Relaxed structures from a DFT study of these cases:
- methoxo(methyl)bis(methylcyclopentadienyl)hafnium adsorbed on a full inhibitor layer of acetylacetone (enol) (bound by Hacac + NH2* → C5H7O2* + NH3; 3.4 per nm²) on amorphous Si3N4 with 4.3 NH2 and 4.3 NH per nm²
- the reaction [C5H7O2]* + Hf(MeCp)2Me(OMe) → Me* + [C5H7O2]Hf(MeCp)2(OMe) (Hf(MeCp)2Me(OMe) = methoxo(methyl)bis(methylcyclopentadienyl)hafnium) at a full inhibitor layer of acetylacetone (enol) (bound by Hacac + NH2* → C5H7O2* + NH3; 3.4 per nm²) on amorphous Si3N4 with 4.3 NH2 and 4.3 NH per nm²
- the reaction N-H* + Hf(MeCp)2Me(OMe) → N-Hf(MeCp)2(OMe)* + CH4 (Hf(MeCp)2Me(OMe) = methoxo(methyl)bis(methylcyclopentadienyl)hafnium) at a full inhibitor layer of acetylacetone (enol) (bound by Hacac + NH2* → C5H7O2* + NH3; 3.4 per nm²) on amorphous Si3N4 with 4.3 NH2 and 4.3 NH per nm²
- the reaction N-H* + Hf(MeCp)2Me(OMe) → N-Hf(MeCp)2Me* + MeOH (Hf(MeCp)2Me(OMe) = methoxo(methyl)bis(methylcyclopentadienyl)hafnium) at a full inhibitor layer of acetylacetone (enol) (bound by Hacac + NH2* → C5H7O2* + NH3; 3.4 per nm²) on amorphous Si3N4 with 4.3 NH2 and 4.3 NH per nm²
- methoxo(methyl)bis(methylcyclopentadienyl)hafnium adsorbed on a full inhibitor layer of acetylacetone (enol) (bound by Hacac + NH2* → C5H7O2* + NH3; 3.4 per nm²), less one molecule per cell, on amorphous Si3N4 with 4.3 NH2 and 4.3 NH per nm²
- the reaction N-H* + Hf(MeCp)2Me(OMe) → N-Hf(MeCp)2(OMe)* + CH4 (Hf(MeCp)2Me(OMe) = methoxo(methyl)bis(methylcyclopentadienyl)hafnium) at a full inhibitor layer of acetylacetone (enol) (bound by Hacac + NH2* → C5H7O2* + NH3; 3.4 per nm²), less one molecule per cell, on amorphous Si3N4 with 4.3 NH2 and 4.3 NH per nm²
- the reaction N-H* + Hf(MeCp)2Me(OMe) → N-Hf(MeCp)2Me* + MeOH (Hf(MeCp)2Me(OMe) = methoxo(methyl)bis(methylcyclopentadienyl)hafnium) at a full inhibitor layer of acetylacetone (enol) (bound by Hacac + NH2* → C5H7O2* + NH3; 3.4 per nm²), less one molecule per cell, on amorphous Si3N4 with 4.3 NH2 and 4.3 NH per nm²
- the reaction [C5H7O2]* + Hf(MeCp)2Me(OMe) → Me* + [C5H7O2]Hf(MeCp)2(OMe) (Hf(MeCp)2Me(OMe) = methoxo(methyl)bis(methylcyclopentadienyl)hafnium) at a full inhibitor layer of acetylacetone (enol) (bound by Hacac + NH2* → C5H7O2* + NH3; 3.4 per nm²), less one molecule per cell, on amorphous Si3N4 with 4.3 NH2 and 4.3 NH per nm²

They can include metastable forms and reference structures, such as a clean host or a free molecule. Learned potentials proposed many of the starting structures, and made any amorphous part.

A slab (C15H43N43O6Si31), relaxed in r2SCAN+rVV10 with the first 39 atoms held:
138
Lattice="10.7284 0 0 0.5929 10.8538 0 0 0 27.5" pbc="T T F"
H 2.188 4.547 6
H 5.754 2.33 6.18
H 10.494 4.261 6.169
H 3.997 7.335 6.398
H 6.981 8.052 6.417
H 3.483 2.948 6.589
H 6.258 10.457 6.727
H 5.228 4.859 6.786
Si 1.007 4.577 6.898
H 1.956 8.568 7.009
H 10.335 1.802 7.178
N 3.734 6.919 7.282
Si 5.192 1.868 7.478
N 3.711 2.662 7.536
N 8.811 6.255 7.483
H 2.967 10.382 7.474
N 5.474 0.144 7.553
H 8.732 0.884 7.605
H 11.187 8.916 7.608
N 0.959 6.191 7.706
Si 7.428 7.49 7.714
N 8.138 0.096 7.828
Si 4.791 5.75 7.882
Si 2.231 7.385 7.867
N 10.335 8.554 8.019
N 1.193 3.546 8.275
Si 10.277 6.88 8.401
N 3.258 10.443 8.433
Si 10.619 2.415 8.501
N 6.178 6.616 8.522
Si 6.697 0.455 8.707
N 6.376 2.136 8.839
Si 2.889 3.427 8.774
Si 9.291 9.658 8.783
Si 8.696 4.95 8.914
N 7.897 8.588 8.904
N 9.094 3.269 8.985
N 3.942 4.813 9.137
N 2.371 7.853 9.543
Si 2.258 0.797 9.61
N 0.537 1.134 9.557
Si 3.486 9.263 9.632
Si 7.501 3.026 9.841
N 9.794 5.966 9.79
N 7.275 4.738 9.896
N 3.066 2.266 10.002
N 4.986 8.641 10.013
Si 6.645 8.918 10.039
Si 6.426 6.198 10.215
N 7.106 10.531 10.347
N 9.652 10.511 10.321
Si 3.931 5.097 10.825
N 3.424 10.568 10.799
Si 10.534 0.258 10.901
Si 1.962 7.077 11.108
N 7.051 7.585 11.089
N 5.012 6.293 11.238
N 2.311 5.347 11.314
N 7.801 2.449 11.456
Si 10.023 5.76 11.456
Si 8.427 10.342 11.515
Si 3.666 2.449 11.617
N 4.65 3.787 11.581
Si 4.7 7.953 11.623
N 0.971 9.685 11.638
N 11.102 7.063 11.742
N 10.517 4.123 11.81
N 3.036 7.992 12.141
N 4.746 1.268 12.238
Si 4.389 10.698 12.241
N 10.505 1.363 12.264
Si 9.443 2.771 12.296
Si 1.43 4.24 12.349
H 5.155 3.994 12.44
Si 10.645 8.571 12.44
N 8.958 8.864 12.385
Si 6.464 1.774 12.545
N 8.722 6.037 12.542
Si 7.916 7.517 12.531
N 2.226 2.711 12.593
N 5.288 9.276 12.602
N 7.399 0.392 12.907
Si 2.152 9.348 12.874
Si 1.287 1.374 13.205
H 8.553 5.326 13.244
N 2.957 10.829 13.303
H 5.219 9.031 13.596
H 3.711 6.071 13.737
H 7.808 10.657 13.709
N 6.213 2.903 13.806
N 9.052 3.188 13.912
O 1.244 4.884 13.894
O 6.963 7.568 13.918
N 0.871 8.779 13.891
H 3.846 4.341 14.082
H 7.023 3.389 14.173
H 9.736 3.738 14.434
H 8.77 2.414 14.499
H 5.512 2.705 14.504
C 3.539 5.304 14.496
H 0.998 8.084 14.616
O 0.807 1.618 14.779
H 9.481 0.116 14.924
C 2.098 5.24 14.852
O 4.333 8.251 15.006
H 9.308 8.467 14.971
H 3.491 1.541 15.128
H 9.162 6.726 15.215
C 7.312 7.778 15.194
H 4.155 5.533 15.362
C 8.759 7.695 15.517
C 1.522 1.223 15.86
C 9.312 0.219 15.999
C 2.877 1.832 15.987
H 2.787 2.922 15.983
O 10.126 4.824 16.031
C 1.662 5.53 16.108
C 4.958 8.198 16.067
H 9.216 1.286 16.217
C 6.394 8.042 16.169
H 8.996 10.546 16.287
C 0.319 5.375 16.632
H 8.948 7.846 16.577
C 1.036 0.34 16.757
H 2.414 5.893 16.797
C 11.072 10.5 16.762
H 3.37 1.514 16.903
H 6.808 8.125 17.167
H 3.152 8.466 17.195
C 4.213 8.305 17.377
O 10.936 9.485 17.44
H 1.698 0.047 17.562
C 10.829 5.941 18.014
H 10.999 7.023 18.002
H 4.357 7.397 17.97
H 4.614 9.129 17.974
H 9.816 5.728 18.348
H 0.82 5.512 18.717

A slab (C29H63HfN43O7Si31), relaxed in r2SCAN+rVV10 with the first 39 atoms held:
174
Lattice="10.7284 0 0 0.5929 10.8538 0 0 0 30" pbc="T T F"
H 2.188 4.547 6
H 5.754 2.33 6.18
H 10.494 4.261 6.169
H 3.997 7.335 6.398
H 6.981 8.052 6.417
H 3.483 2.948 6.589
H 6.258 10.457 6.727
H 5.228 4.859 6.786
Si 1.007 4.577 6.898
H 1.956 8.568 7.009
H 10.335 1.802 7.178
N 3.734 6.919 7.282
Si 5.192 1.868 7.478
N 3.711 2.662 7.536
N 8.811 6.255 7.483
H 2.967 10.382 7.474
N 5.474 0.144 7.553
H 8.732 0.884 7.606
H 11.187 8.916 7.608
N 0.959 6.191 7.706
Si 7.428 7.49 7.714
N 8.138 0.096 7.828
Si 4.791 5.75 7.882
Si 2.231 7.385 7.867
N 10.335 8.554 8.019
N 1.193 3.546 8.275
Si 10.277 6.88 8.401
N 3.258 10.443 8.433
Si 10.619 2.415 8.501
N 6.178 6.616 8.522
Si 6.697 0.455 8.707
N 6.376 2.136 8.839
Si 2.889 3.427 8.774
Si 9.291 9.658 8.783
Si 8.696 4.95 8.914
N 7.897 8.588 8.904
N 9.094 3.269 8.985
N 3.942 4.813 9.137
N 2.371 7.853 9.543
Si 2.273 0.802 9.622
N 0.551 1.158 9.572
Si 3.487 9.265 9.636
N 9.789 5.969 9.777
Si 7.484 3.018 9.883
N 7.276 4.737 9.903
N 3.081 2.279 10.018
N 4.988 8.636 10.004
Si 6.644 8.921 10.034
Si 6.427 6.197 10.213
N 7.098 10.53 10.343
N 9.644 10.563 10.304
Si 3.942 5.082 10.818
N 3.459 10.573 10.801
Si 10.525 0.298 10.903
Si 1.979 7.063 11.083
N 7.019 7.592 11.102
N 5.014 6.281 11.237
N 2.325 5.334 11.298
Si 10.042 5.756 11.43
N 7.759 2.46 11.528
Si 8.426 10.351 11.493
Si 3.683 2.437 11.642
N 4.672 3.782 11.607
Si 4.722 7.951 11.609
N 0.977 9.7 11.565
N 10.545 4.108 11.737
N 0.395 7.056 11.697
N 3.045 8 12.103
N 4.754 1.266 12.272
N 10.487 1.381 12.303
Si 9.42 2.807 12.277
Si 1.428 4.229 12.312
N 8.979 8.852 12.301
Si 4.395 10.699 12.272
H 5.181 4.077 12.428
Si 10.657 8.575 12.358
N 8.746 6.038 12.51
Si 7.947 7.514 12.506
N 2.226 2.711 12.613
N 5.269 9.257 12.632
Si 6.456 1.706 12.774
Si 2.146 9.361 12.804
N 7.419 0.32 12.927
Si 1.276 1.372 13.245
H 8.593 5.267 13.168
H 3.638 6.229 13.332
N 2.932 10.826 13.284
H 5.241 8.998 13.622
H 7.924 10.566 13.729
N 9.01 3.446 13.794
O 1.205 4.947 13.85
N 0.871 8.771 13.802
H 3.757 4.562 13.913
O 7.058 7.604 13.937
H 8.142 3.172 14.233
C 3.489 5.583 14.191
N 6.261 2.453 14.314
H 5.385 2.976 14.283
H 9.74 3.687 14.455
H 0.997 8.051 14.502
C 2.077 5.587 14.614
H 6.025 5.132 14.7
H 8.888 1.156 14.788
O 0.797 1.536 14.834
H 9.457 6.987 14.846
H 3.03 2.855 14.926
H 4.125 5.944 14.981
H 9.416 8.742 15.008
H 5.667 10.472 14.973
C 7.51 7.808 15.181
O 4.536 8.015 15.263
H 4.191 1.069 15.436
C 8.981 7.811 15.383
H 3.984 10.344 15.527
H 8.533 4.995 15.587
C 4.327 0.019 15.655
C 6.314 4.984 15.727
H 11.124 10.265 15.7
C 8.617 1.195 15.828
C 1.73 6.166 15.808
C 2.499 2.871 15.877
H 1.949 3.805 15.935
C 1.527 1.755 15.958
H 7.755 10.359 16.04
C 7.643 4.909 16.178
C 6.685 8.018 16.245
O 10.515 4.936 16.309
H 2.509 6.763 16.264
C 5.246 8.048 16.271
H 9.218 7.724 16.439
H 1.576 9.205 16.421
C 7.716 0.319 16.485
Hf 6.719 2.649 16.5
H 9.787 2.925 16.607
C 0.607 5.801 16.627
C 0.713 9.842 16.647
H 3.22 2.825 16.686
H 5.284 10.767 16.673
C 9.098 2.114 16.776
H 4.383 4.851 16.841
C 5.465 4.869 16.847
H 10.659 9.234 17.093
C 1.343 1.155 17.156
H 7.188 8.109 17.198
C 0.568 0.019 17.627
O 5.217 2.058 17.574
C 7.614 4.758 17.586
C 4.589 8.128 17.634
H 3.792 8.873 17.611
C 7.686 0.652 17.855
H 4.135 7.16 17.861
H 1.906 1.612 17.958
C 8.491 1.798 18.024
C 6.27 4.742 18.009
C 0.548 6.406 18.013
H 1.143 7.312 18.118
H 8.487 4.683 18.216
H 10.24 6.614 18.28
H 5.29 8.361 18.434
H 3.889 0.89 18.608
H 6.589 10.416 18.613
C 4.433 1.839 18.695
H 0.917 5.661 18.724
H 3.689 2.637 18.825
O 0.997 10.706 18.833
C 7.58 10.747 18.928
H 8.685 2.29 18.966
H 8.167 9.86 19.184
C 5.794 4.684 19.424
H 4.708 4.614 19.475
H 5.034 1.803 19.61
H 6.882 0.484 19.838
H 6.212 3.835 19.968
H 6.093 5.589 19.96

A slab (C28H59HfN43O7Si31), relaxed in r2SCAN+rVV10 with the first 39 atoms held:
169
Lattice="10.7284 0 0 0.5929 10.8538 0 0 0 30" pbc="T T F"
H 2.188 4.547 6
H 5.754 2.33 6.18
H 10.494 4.261 6.169
H 3.997 7.335 6.398
H 6.981 8.052 6.417
H 3.483 2.948 6.589
H 6.258 10.457 6.727
H 5.228 4.859 6.786
Si 1.007 4.577 6.898
H 1.956 8.568 7.009
H 10.335 1.802 7.178
N 3.734 6.919 7.282
Si 5.192 1.868 7.478
N 3.711 2.662 7.536
N 8.811 6.255 7.483
H 2.967 10.382 7.474
N 5.474 0.144 7.553
H 8.732 0.884 7.606
H 11.187 8.916 7.608
N 0.959 6.191 7.706
Si 7.428 7.49 7.714
N 8.138 0.096 7.828
Si 4.791 5.75 7.882
Si 2.231 7.385 7.867
N 10.335 8.554 8.019
N 1.193 3.546 8.275
Si 10.277 6.88 8.401
N 3.258 10.443 8.433
Si 10.619 2.415 8.501
N 6.178 6.616 8.522
Si 6.697 0.455 8.707
N 6.376 2.136 8.839
Si 2.889 3.427 8.774
Si 9.291 9.658 8.783
Si 8.696 4.95 8.914
N 7.897 8.588 8.904
N 9.094 3.269 8.985
N 3.942 4.813 9.137
N 2.371 7.853 9.543
Si 2.271 0.804 9.62
N 0.548 1.158 9.581
Si 3.482 9.267 9.638
N 9.795 5.968 9.776
Si 7.484 3.018 9.886
N 7.276 4.738 9.903
N 3.087 2.278 10.012
N 4.983 8.638 10
Si 6.637 8.923 10.023
Si 6.426 6.197 10.212
N 7.1 10.528 10.331
N 9.652 10.544 10.307
Si 3.941 5.089 10.822
N 3.448 10.576 10.803
Si 10.522 0.297 10.917
Si 1.98 7.07 11.089
N 7.016 7.598 11.093
N 5.014 6.287 11.241
N 2.328 5.342 11.315
Si 10.043 5.756 11.43
N 7.753 2.463 11.536
Si 8.425 10.325 11.48
Si 3.684 2.442 11.636
N 4.668 3.791 11.617
Si 4.732 7.96 11.611
N 0.973 9.708 11.609
N 0.397 7.055 11.711
N 10.54 4.112 11.752
N 3.049 8.012 12.104
N 4.753 1.269 12.259
N 10.477 1.385 12.314
Si 9.412 2.819 12.304
Si 1.427 4.229 12.32
N 8.982 8.836 12.314
Si 4.398 10.699 12.264
H 5.18 4.084 12.436
Si 10.66 8.567 12.389
N 8.735 6.026 12.493
Si 7.942 7.503 12.494
N 2.221 2.708 12.585
N 5.287 9.271 12.617
Si 6.456 1.685 12.757
Si 2.154 9.363 12.835
N 7.392 0.288 12.894
H 8.568 5.245 13.138
Si 1.287 1.371 13.226
N 2.954 10.825 13.301
H 3.385 6.542 13.537
H 5.275 9.053 13.622
H 7.879 10.529 13.688
N 8.982 3.453 13.82
N 0.884 8.748 13.835
O 1.203 4.881 13.88
H 3.847 4.872 13.865
O 7.027 7.581 13.909
N 6.3 2.36 14.34
H 8.127 3.138 14.267
C 3.398 5.767 14.305
H 5.51 3.003 14.359
H 8.884 0.974 14.521
H 9.695 3.744 14.484
H 1.008 8.035 14.541
C 2.018 5.468 14.748
O 0.855 1.548 14.824
H 9.317 6.519 14.908
H 3.623 1.868 15.048
H 2.728 3.381 14.985
H 4.001 6.125 15.128
H 9.431 8.274 15.063
C 7.445 7.553 15.18
O 4.566 8.496 15.263
C 8.903 7.385 15.427
C 8.665 0.869 15.567
C 2.925 2.513 15.597
H 7.896 9.942 15.652
H 5.118 4.663 15.78
H 7.814 4.84 15.814
H 11.265 10.239 15.774
C 1.695 1.727 15.869
C 1.627 5.788 16.017
O 10.285 4.658 16.209
C 6.591 7.709 16.227
C 5.193 8.072 16.235
C 8.454 10.717 16.155
Hf 6.704 2.056 16.506
H 9.765 2.571 16.469
H 3.409 2.796 16.523
H 9.1 7.29 16.492
H 1.802 9.278 16.484
C 9.142 1.701 16.59
C 5.765 4.376 16.589
C 7.179 4.475 16.604
H 2.362 6.32 16.607
C 0.425 5.383 16.697
C 0.911 9.87 16.722
C 1.49 1.24 17.116
O 5.211 1.002 17.189
H 7.036 7.538 17.198
H 10.903 9.23 17.208
H 3.501 8.317 17.543
C 7.898 0.028 17.561
C 4.5 7.888 17.566
C 0.745 0.108 17.655
C 8.652 1.189 17.819
C 5.357 3.843 17.826
C 7.626 3.99 17.849
H 4.444 6.818 17.793
H 2.13 1.68 17.866
H 4.342 3.636 18.133
C 11.024 5.855 18.13
H 4.309 10.796 18.104
H 8.659 3.934 18.152
C 4.481 0.689 18.334
H 0.734 6.842 18.281
H 6.964 9.573 18.301
H 9.977 5.858 18.428
H 5.073 8.344 18.376
C 6.503 3.571 18.609
C 7.944 9.952 18.585
H 3.97 1.57 18.743
H 8.617 9.095 18.696
H 8.888 1.567 18.803
H 0.829 5.154 18.78
O 1.238 10.824 18.871
H 5.124 0.297 19.13
H 7.872 10.428 19.563
C 6.508 3.044 20.009
H 7.089 2.125 20.109
H 5.494 2.833 20.347
H 6.944 3.774 20.694

A slab (C15H43N43O6Si31), relaxed in r2SCAN+rVV10 with the first 39 atoms held:
138
Lattice="10.7284 0 0 0.5929 10.8538 0 0 0 27.5" pbc="T T F"
H 2.188 4.547 6
H 5.754 2.33 6.18
H 10.494 4.261 6.169
H 3.997 7.335 6.398
H 6.981 8.052 6.417
H 3.483 2.948 6.589
H 6.258 10.457 6.727
H 5.228 4.859 6.786
Si 1.007 4.577 6.898
H 1.956 8.568 7.009
H 10.335 1.802 7.178
N 3.734 6.919 7.282
Si 5.192 1.868 7.478
N 3.711 2.662 7.536
N 8.811 6.255 7.483
H 2.967 10.382 7.474
N 5.474 0.144 7.553
H 8.732 0.884 7.605
H 11.187 8.916 7.608
N 0.959 6.191 7.706
Si 7.428 7.49 7.714
N 8.138 0.096 7.828
Si 4.791 5.75 7.882
Si 2.231 7.385 7.867
N 10.335 8.554 8.019
N 1.193 3.546 8.275
Si 10.277 6.88 8.401
N 3.258 10.443 8.433
Si 10.619 2.415 8.501
N 6.178 6.616 8.522
Si 6.697 0.455 8.707
N 6.376 2.136 8.839
Si 2.889 3.427 8.774
Si 9.291 9.658 8.783
Si 8.696 4.95 8.914
N 7.897 8.588 8.904
N 9.094 3.269 8.985
N 3.942 4.813 9.137
N 2.371 7.853 9.543
N 0.545 1.134 9.548
Si 2.263 0.795 9.614
Si 3.49 9.261 9.632
Si 7.497 3.028 9.844
N 9.783 5.975 9.791
N 7.274 4.742 9.889
N 3.07 2.267 10.004
N 4.984 8.626 10.009
Si 6.642 8.925 10.039
Si 6.427 6.199 10.216
N 7.11 10.534 10.341
N 9.654 10.518 10.303
Si 3.941 5.088 10.828
N 3.423 10.56 10.808
Si 10.532 0.262 10.884
Si 1.971 7.072 11.104
N 7.039 7.592 11.102
N 2.319 5.342 11.308
N 5.019 6.285 11.253
Si 10.019 5.761 11.449
N 7.786 2.467 11.459
Si 8.438 10.335 11.506
Si 3.668 2.446 11.622
N 4.653 3.785 11.602
Si 4.72 7.949 11.632
N 0.972 9.685 11.619
N 0.387 7.049 11.742
N 10.502 4.122 11.801
N 3.046 7.99 12.143
N 4.738 1.262 12.234
N 10.5 1.366 12.239
Si 9.422 2.764 12.3
Si 1.42 4.235 12.316
N 8.986 8.858 12.336
Si 4.377 10.705 12.263
Si 10.654 8.567 12.422
H 5.138 3.978 12.476
N 8.702 6.021 12.533
Si 7.949 7.527 12.52
Si 6.466 1.743 12.552
N 2.218 2.719 12.586
N 5.255 9.28 12.605
Si 2.145 9.356 12.847
N 7.382 0.354 12.875
Si 1.267 1.387 13.191
N 2.928 10.84 13.314
H 8.858 5.56 13.423
H 5.798 9.305 13.464
O 1.208 4.922 13.85
H 3.702 5.944 13.786
H 8.067 10.785 13.79
N 6.221 2.83 13.854
N 9.07 3.09 13.949
O 7.129 7.782 13.948
N 0.883 8.756 13.875
H 7.11 3.17 14.225
H 6.342 5.275 14.19
H 9.684 3.776 14.378
H 3.789 4.285 14.38
H 9.073 2.251 14.531
H 1.013 7.991 14.526
H 5.64 2.441 14.587
C 3.449 5.294 14.631
O 0.79 1.731 14.741
C 1.979 5.313 14.841
C 6.649 7.201 15.04
C 6.724 5.724 15.108
H 7.766 5.415 15.223
O 6.249 10.16 15.181
O 9.052 0.477 15.403
H 3.973 5.649 15.514
O 9.857 5.647 15.476
H 3.291 1.173 15.62
C 1.187 1.166 15.89
H 6.163 5.338 15.957
C 1.43 5.72 16.027
C 6.143 7.953 16.059
C 6.064 9.398 16.129
C 10.385 10.712 16.156
C 2.554 1.556 16.335
H 2.632 2.648 16.342
C 10.746 5.782 16.319
H 9.022 9.061 16.265
C 0.389 0.314 16.572
H 10.714 8.646 16.652
H 2.121 5.98 16.818
C 9.933 9.401 16.756
H 5.821 7.404 16.935
H 2.784 1.169 17.325
H 5.215 0.192 17.471
C 5.717 9.962 17.49
H 1.401 10.717 17.464
C 10.362 5.996 17.768
H 9.38 6.464 17.82
H 9.747 9.53 17.827
H 4.691 9.687 17.751
H 10.3 5.015 18.25
H 0.367 6.587 18.317
H 6.368 9.545 18.262

A slab (C29H63HfN43O7Si31), relaxed in r2SCAN+rVV10 with the first 39 atoms held:
174
Lattice="10.7284 0 0 0.5929 10.8538 0 0 0 30" pbc="T T F"
H 2.188 4.547 6
H 5.754 2.33 6.18
H 10.494 4.261 6.169
H 3.997 7.335 6.398
H 6.981 8.052 6.418
H 3.483 2.948 6.589
H 6.258 10.457 6.727
H 5.228 4.859 6.786
Si 1.007 4.577 6.898
H 1.956 8.568 7.009
H 10.335 1.802 7.178
N 3.734 6.919 7.282
Si 5.192 1.868 7.478
N 3.711 2.662 7.536
N 8.811 6.255 7.483
H 2.967 10.382 7.474
N 5.474 0.144 7.553
H 8.732 0.884 7.606
H 11.187 8.916 7.608
N 0.959 6.191 7.706
Si 7.428 7.49 7.714
N 8.138 0.096 7.828
Si 4.791 5.75 7.882
Si 2.231 7.385 7.867
N 10.335 8.554 8.019
N 1.193 3.546 8.275
Si 10.277 6.88 8.401
N 3.258 10.443 8.433
Si 10.619 2.415 8.501
N 6.178 6.616 8.522
Si 6.697 0.455 8.707
N 6.376 2.136 8.839
Si 2.889 3.427 8.774
Si 9.291 9.658 8.783
Si 8.696 4.95 8.914
N 7.897 8.588 8.904
N 9.094 3.269 8.985
N 3.942 4.813 9.137
N 2.371 7.853 9.543
Si 2.258 0.794 9.615
N 0.539 1.133 9.553
Si 3.486 9.263 9.634
Si 7.497 3.028 9.837
N 9.796 5.966 9.789
N 7.276 4.743 9.896
N 3.066 2.265 10.001
N 4.981 8.631 10.011
Si 6.637 8.926 10.033
Si 6.421 6.2 10.214
N 7.109 10.533 10.339
N 9.655 10.51 10.312
Si 3.936 5.089 10.826
N 3.419 10.559 10.808
Si 10.533 0.265 10.898
Si 1.97 7.08 11.107
N 7.024 7.597 11.099
N 5.014 6.285 11.25
N 2.317 5.349 11.316
N 7.792 2.454 11.446
Si 10.036 5.756 11.452
Si 8.435 10.335 11.506
Si 3.665 2.445 11.618
N 4.656 3.781 11.582
Si 4.726 7.951 11.634
N 0.963 9.683 11.631
N 11.113 7.057 11.746
N 10.515 4.117 11.807
N 3.047 7.998 12.146
N 4.74 1.258 12.227
N 10.5 1.364 12.252
Si 9.436 2.754 12.277
Si 1.434 4.231 12.334
Si 4.368 10.706 12.267
Si 10.642 8.568 12.436
N 8.961 8.848 12.361
Si 6.463 1.745 12.528
H 5.141 3.979 12.455
N 8.739 6.037 12.543
Si 7.926 7.508 12.518
N 2.235 2.72 12.593
N 5.266 9.286 12.61
N 7.411 0.381 12.887
Si 2.141 9.363 12.857
H 8.496 5.283 13.173
Si 1.271 1.406 13.268
N 2.939 10.829 13.321
H 5.788 9.26 13.479
H 3.655 6.108 13.662
H 7.825 10.677 13.716
N 6.18 2.846 13.815
N 9.025 3.17 13.897
O 1.233 4.899 13.877
O 6.984 7.603 13.89
N 0.87 8.766 13.89
H 7.009 3.249 14.235
H 3.875 4.465 14.273
H 9.671 3.784 14.389
H 8.805 2.385 14.499
H 5.506 2.529 14.498
H 6.308 5.247 14.516
C 3.488 5.457 14.524
H 0.994 8.004 14.546
C 2.032 5.372 14.818
C 0.813 1.728 15.03
C 7.011 7.141 15.145
H 7.945 5.232 15.204
O 6.786 10.093 15.207
H 10.712 1.073 15.304
H 0.538 2.758 15.255
C 6.945 5.667 15.294
H 4.037 5.852 15.377
H 4.318 9.181 15.526
H 1.669 1.454 15.647
O 10.01 5.063 15.883
C 1.529 5.802 16.012
H 2.683 8.668 16.024
H 4.431 0.502 16.19
C 7.048 7.971 16.219
C 7.025 9.417 16.213
H 6.564 5.386 16.276
C 10.874 5.747 16.431
C 3.651 9.032 16.373
H 5.081 2.752 16.639
H 3.581 3.722 16.716
H 2.236 6.25 16.698
C 3.638 0.566 16.922
H 11.075 10.359 16.886
H 4.071 8.263 17.03
H 9.69 2.059 17.219
C 4.204 2.99 17.24
H 7.082 7.488 17.189
H 10.264 7.625 17.214
C 3.433 10.291 17.159
H 6.688 0.304 17.438
C 3.371 1.78 17.542
C 7.247 10.077 17.545
C 10.501 6.627 17.601
C 10.644 10.782 17.78
C 9.641 1.27 17.957
H 8.177 9.726 17.998
O 2.51 10.254 18.024
H 9.616 6.235 18.099
H 4.52 3.455 18.176
H 6.433 9.806 18.225
H 0.592 6.737 18.313
O 2.405 1.979 18.352
H 0.227 3.865 18.511
C 10.453 10.105 19.001
H 8.648 3.495 19.186
H 10.686 9.069 19.197
C 9.125 1.413 19.267
H 1.741 4.266 19.326
Hf 1.013 0.81 19.495
C 0.716 3.905 19.497
C 8.511 2.64 19.847
C 9.289 0.178 19.922
H 7.437 2.495 19.993
H 4.61 10.827 20.05
H 10.917 4.654 20.103
O 0.715 2.679 20.15
H 2.828 8.821 20.195
C 3.705 10.821 20.641
C 2.769 9.761 20.72
H 3.985 2.59 20.811
H 8.956 2.886 20.812
H 9.588 10.822 20.94
C 2.648 1.04 21.435
C 1.711 10.182 21.548
C 3.333 2.345 21.652
H 2.602 3.146 21.76
H 0.837 9.601 21.801
C 1.4 0.646 21.979
H 0.764 1.268 22.59
H 3.95 2.313 22.555
